Relaxed structures: Al4GeO8

In Al4GeO8, a fraction x of the Al atoms was replaced by Sc. Every composition used one cell of 13 atoms with 4 of these sites, and the atoms and the lattice relaxed.

ScAl3GeO8 (Cm), relaxed in PBEsol:
{"group": "Cm", "cell": {"a": 12.095, "b": 2.985, "c": 9.328, "beta": 124.2}, "sites": [["Al", "2a", 0.0244, 0.5, 0.7129], ["Al", "2a", 0.2618, 0.5, 0.3591], ["Al", "2a", 0.4617, 0, 0.2835], ["Ge", "2a", 0.0089, 0, 0.0091], ["O", "2a", 0.0615, 0.5, 0.926], ["O", "2a", 0.0927, 0, 0.6949], ["O", "2a", 0.1393, 0.5, 0.4446], ["O", "2a", 0.1724, 0, 0.2184], ["O", "2a", 0.3465, 0.5, 0.7943], ["O", "2a", 0.3539, 0, 0.5285], ["O", "2a", 0.3948, 0.5, 0.3073], ["O", "2a", 0.4487, 0, 0.0844], ["Sc", "2a", 0.2332, 0, 0.6371]]}

Sc2Al2GeO8 (C2/m), relaxed in PBEsol:
{"group": "C2/m", "cell": {"a": 11.235, "b": 2.953, "c": 9.779, "beta": 122.72}, "sites": [["Al", "4i", 0.2442, 0, 0.6243], ["Ge", "2a", 0, 0, 0], ["O", "4i", 0.0993, 0.5, 0.9784], ["O", "4i", 0.1163, 0, 0.2376], ["O", "4i", 0.1379, 0, 0.7119], ["O", "4i", 0.151, 0.5, 0.4829], ["Sc", "4i", 0.0401, 0.5, 0.7398]]}
